Relaxed structures from a DFT study of the reaction H2* + Cl* → HCl* + H* on Al-terminated θ-CuAl2(001) precovered with 9.6 Cl per nm²

They can include metastable forms and reference structures, such as a clean host or a free molecule. Learned potentials proposed many of the starting structures, and made any amorphous part.

A slab (Al64Cl14Cu24), relaxed in rev-vdW-DF2 with the first 48 atoms held:
102
Lattice="12.0884 0 0 0 12.0884 0 0 0 22.5" pbc="T T F"
Al 3.979 0.957 6
Al 10.023 0.957 6
Al 0.957 2.065 6
Al 7.001 2.065 6
Al 5.088 3.979 6
Al 11.132 3.979 6
Al 2.065 5.088 6
Al 8.11 5.088 6
Al 3.979 7.001 6
Al 10.023 7.001 6
Al 0.957 8.11 6
Al 7.001 8.11 6
Al 5.088 10.023 6
Al 11.132 10.023 6
Al 2.065 11.132 6
Al 8.11 11.132 6
Cu 0 0 7.218
Cu 6.044 0 7.218
Cu 3.022 3.022 7.218
Cu 9.066 3.022 7.218
Cu 0 6.044 7.218
Cu 6.044 6.044 7.218
Cu 3.022 9.066 7.218
Cu 9.066 9.066 7.218
Al 2.065 0.957 8.435
Al 8.11 0.957 8.435
Al 5.088 2.065 8.435
Al 11.132 2.065 8.435
Al 0.957 3.979 8.435
Al 7.001 3.979 8.435
Al 3.979 5.088 8.435
Al 10.023 5.088 8.435
Al 2.065 7.001 8.435
Al 8.11 7.001 8.435
Al 5.088 8.11 8.435
Al 11.132 8.11 8.435
Al 0.957 10.023 8.435
Al 7.001 10.023 8.435
Al 3.979 11.132 8.435
Al 10.023 11.132 8.435
Cu 0 0 9.653
Cu 6.044 0 9.653
Cu 3.022 3.022 9.653
Cu 9.066 3.022 9.653
Cu 0 6.044 9.653
Cu 6.044 6.044 9.653
Cu 3.022 9.066 9.653
Cu 9.066 9.066 9.653
Al 3.926 0.888 10.723
Al 5.104 3.892 10.72
Al 11.225 9.975 10.68
Al 11.231 3.866 10.792
Al 8.076 5.098 10.795
Al 3.964 7.005 10.768
Al 10.014 6.997 10.766
Al 5.159 9.944 10.794
Al 2.068 11.1 10.834
Al 10.015 0.903 10.934
Al 7.098 1.915 10.877
Al 1.037 1.979 10.878
Al 2.079 5.091 10.893
Al 1.101 8.03 10.883
Al 7.058 8.038 10.948
Al 8.098 11.069 11.033
Cu 3.03 3.01 12.099
Cu 9.179 9.039 12.081
Cu 3.142 9.12 12.083
Cu 5.992 11.954 12.054
Cu 0.089 12.053 12.135
Cu 9.09 2.963 12.232
Cu 5.889 5.947 12.155
Cu 0.039 6.017 12.188
Al 9.887 5.221 12.809
Al 6.86 3.755 12.906
Al 11.379 8.287 12.896
Al 4.996 1.831 13.074
Al 11.228 2.025 13.213
Al 0.973 3.876 13.198
Al 3.913 11.161 13.244
Al 10.482 10.783 13.336
Al 2.064 1.039 13.434
Al 1.221 10.096 13.43
Al 4.228 7.438 13.451
Al 4.355 4.459 13.568
Al 7.495 7.686 13.575
Al 6.784 11.218 14.134
Cl 8.933 6.26 14.631
Al 0.573 6.521 14.571
Al 8.553 2.579 14.71
Cl 2.68 7.114 15.127
Cl 7.93 9.506 15.08
Cl 5.749 7.418 15.166
Cl 4.9 10.81 15.355
Cl 10.596 11.095 15.445
Cl 1.882 1.485 15.539
Cl 10.603 2.197 15.499
Cl 0.827 4.505 15.481
Cl 1.732 10.245 15.516
Cl 7.582 0.67 15.572
Cl 4.279 4.193 15.69
Cl 11.533 7.6 16.035
Cl 7.692 3.823 16.225
